Relaxed surfaces of TcSc17Mo3O36 (P1)

Miller indices refer to the conventional cell with roughly a = 9.2 Å, b = 9.2 Å, c = 8.7 Å, alpha = 90.0°, beta = 90.0°, gamma = 120.0°. A slab's termination, or an adsorbate's site, needn't be the most stable one. Unless it was free, the lattice is the bulk crystal's, which may come from another functional.

A (101) slab (6 Mo, 72 O, 34 Sc and 2 Tc atoms, net moment 3.9 μB), relaxed in r2SCAN with the first 42 atoms held:
114
Lattice="9.2277 0 0 4.4735 11.7736 0 0 0 26.7788" pbc="T T F"
O 3.649 2.42 11.422
O 2.802 4.923 11.41
O 8.152 6.303 11.363
O 7.416 8.847 11.4
O 7.49 1.026 11.452
O 12.769 10.254 11.501
Sc 5.581 1.819 11.626
Sc 10.134 5.767 11.6
Sc 5.505 9.683 11.584
Tc 6.827 4.86 11.859
Sc 2.298 0.928 11.97
Sc 11.407 8.744 11.975
O 4.03 7.539 12.121
O 8.658 11.514 12.098
O 8.565 3.711 12.151
O 5.576 3.616 12.797
O 10.043 7.504 12.856
O 5.442 11.446 12.854
Sc 3.399 3.816 13.034
Sc 7.95 7.751 13.035
Sc 12.587 11.693 13.063
O 6.318 6.339 13.204
O 1.839 2.435 13.411
O 10.875 10.324 13.368
O 5.724 8.884 13.641
O 5.723 1.095 13.697
O 10.371 4.984 13.652
Mo 4.683 7.274 13.9
Mo 9.267 11.217 13.909
Mo 9.352 3.4 13.958
O 3.817 5.632 14.111
O 8.319 9.585 14.108
O 8.386 1.737 14.163
O 3.196 0.301 14.506
O 3.122 8.158 14.486
O 7.751 4.273 14.611
Sc 5.97 10.739 14.712
Sc 6.122 2.939 14.763
Sc 10.577 6.832 14.771
O 4.036 3.16 14.927
O 13.137 10.978 14.941
O 8.526 7.088 14.957
O 9.662 4.396 6.612
O 4.774 0.158 6.789
O 4.68 8.073 6.769
O 5.568 2.76 7.568
O 5.555 10.651 7.617
Mo 4.7 1.317 8.014
O 9.985 6.69 7.957
Mo 4.617 9.213 8.008
Mo 9.147 5.073 8.063
O 7.423 5.986 8.269
O 2.963 1.77 8.381
O 12.108 9.641 8.398
O 8.031 3.573 8.571
Sc 6.086 4.444 8.829
Sc 1.268 0.562 8.928
Sc 10.391 8.395 8.901
O 8.561 0.722 9.05
O 4.021 4.702 9.048
O 8.452 8.811 8.996
O 5.374 0.57 9.568
O 10.12 4.588 9.64
O 5.28 8.442 9.554
Sc 7.229 7.403 9.808
Sc 2.672 3.488 9.903
Sc 11.781 11.307 10.029
Sc 8.468 2.535 10.277
O 6.517 11.157 10.341
O 1.233 1.961 10.441
O 5.836 5.912 10.443
Sc 3.847 6.304 10.418
O 11.203 7.268 10.376
O 6.473 3.326 10.49
O 10.4 9.798 10.48
Sc 8.435 10.291 10.451
Sc 2.647 1.941 15.624
O 10.097 3.053 15.725
O 5.562 6.932 15.658
Sc 11.758 9.742 15.718
O 9.92 10.796 15.77
Sc 7.242 5.809 15.938
Sc 8.571 8.965 16.182
O 6.647 1.721 16.336
O 11.199 5.633 16.307
O 6.622 9.651 16.306
Sc 8.629 1.049 16.352
Sc 3.965 5.036 16.356
O 10.456 8.218 16.417
O 1.328 0.307 16.517
O 5.883 4.265 16.452
O 3.705 0.957 17.117
O 3.733 8.905 17.109
Sc 5.543 8.101 17.329
Sc 5.617 0.238 17.397
Sc 10.161 4.192 17.454
O 7.583 7.492 17.517
O 12.01 11.357 17.542
O 2.852 3.503 17.626
O 8.077 4.914 17.74
Sc 6.917 3.082 17.827
O 8.788 2.42 17.867
O 4.275 6.413 17.872
Tc 6.888 11.135 17.884
Sc 11.678 7.311 17.965
O 8.548 10.339 17.985
Sc 3.582 2.064 18.74
O 5.681 9.869 18.737
O 5.558 1.926 18.835
O 10.275 5.949 18.809
Sc 8.468 6.422 18.849
Sc 12.859 10.032 18.764
O 2.36 0.56 19.305
O 11.733 8.667 19.415

A (101) slab (6 Mo, 72 O, 34 Sc and 2 Tc atoms), relaxed in r2SCAN with the first 44 atoms held:
114
Lattice="9.2277 0 0 4.4735 11.7736 0 0 0 26.5057" pbc="T T F"
O 3.649 2.42 11.148
O 2.802 4.923 11.137
O 8.152 6.303 11.09
O 7.416 8.847 11.126
O 7.49 1.026 11.179
O 12.769 10.254 11.228
Sc 10.134 5.767 11.327
Sc 5.505 9.683 11.311
Sc 5.581 1.819 11.353
Tc 6.827 4.86 11.586
Sc 2.298 0.928 11.697
Sc 11.407 8.744 11.702
O 4.03 7.539 11.848
O 8.658 11.514 11.825
O 8.565 3.711 11.878
O 5.576 3.616 12.524
O 10.043 7.504 12.583
O 5.442 11.446 12.581
Sc 3.399 3.816 12.761
Sc 7.95 7.751 12.762
Sc 12.587 11.693 12.79
O 6.318 6.339 12.931
O 1.839 2.435 13.137
O 10.875 10.324 13.095
O 5.723 1.095 13.424
O 10.371 4.984 13.379
O 5.724 8.884 13.368
Mo 4.683 7.274 13.627
Mo 9.267 11.217 13.636
Mo 9.352 3.4 13.685
O 3.817 5.632 13.838
O 8.319 9.585 13.835
O 8.386 1.737 13.89
O 3.196 0.301 14.233
O 3.122 8.158 14.213
O 7.751 4.273 14.338
Sc 5.97 10.739 14.439
Sc 6.122 2.939 14.49
Sc 10.577 6.832 14.497
O 4.036 3.16 14.654
O 8.526 7.088 14.684
O 13.137 10.978 14.667
O 5.391 7.051 15.396
O 9.885 10.934 15.452
O 9.375 4.174 6.504
O 4.758 7.805 6.699
O 9.303 11.691 6.695
O 5.736 2.806 7.422
O 10.226 6.732 7.381
O 5.616 10.702 7.379
Mo 4.805 1.271 7.719
Mo 4.708 9.178 7.705
Mo 9.281 5.298 7.757
O 7.541 5.761 8.086
O 3.001 1.778 8.238
O 12.128 9.647 8.25
Sc 5.821 4.494 8.534
Sc 1.327 0.564 8.617
Sc 10.47 8.458 8.628
O 3.884 4.771 8.728
O 8.486 8.72 8.727
O 8.575 0.856 8.789
O 9.912 4.496 9.288
O 5.369 0.529 9.432
O 5.256 8.457 9.438
Sc 2.674 3.39 9.639
Sc 7.154 7.48 9.61
Sc 11.784 11.28 9.67
O 6.645 3.401 10.057
O 5.79 5.904 10.137
Sc 3.822 6.362 10.132
O 11.149 7.225 10.068
Sc 8.451 10.337 10.114
O 6.536 11.183 10.085
O 1.24 1.99 10.236
Sc 8.511 2.416 10.185
O 10.384 9.772 10.232
O 10.081 3.027 15.43
Sc 2.659 1.974 15.453
Sc 7.203 5.819 15.629
Sc 11.759 9.82 15.566
O 6.689 1.791 16.046
O 11.24 5.67 16.005
O 6.572 9.613 16.007
O 10.428 8.271 16.104
Sc 8.468 8.821 16.073
O 1.334 0.312 16.219
Sc 8.654 1.192 16.189
O 5.867 4.336 16.174
Sc 3.955 5.016 16.226
O 3.699 0.916 16.878
O 3.682 8.908 16.87
O 8.328 4.94 16.954
Sc 5.691 0.447 17.13
Sc 10.182 4.232 17.211
Sc 5.488 8.095 17.202
O 11.999 11.357 17.247
O 2.91 3.437 17.266
O 7.446 7.396 17.261
O 4.199 6.433 17.646
Tc 6.875 11.121 17.612
O 8.85 2.472 17.688
O 8.483 10.252 17.691
Sc 7.013 3.386 17.83
Sc 11.56 7.272 17.761
O 5.53 1.929 18.538
Sc 3.588 2.062 18.519
O 10.242 5.825 18.548
O 5.625 9.86 18.46
Sc 12.8 10.041 18.54
Sc 8.265 6.083 18.625
O 2.353 0.525 19.026
O 11.662 8.68 19.146
O 7.137 4.705 19.253
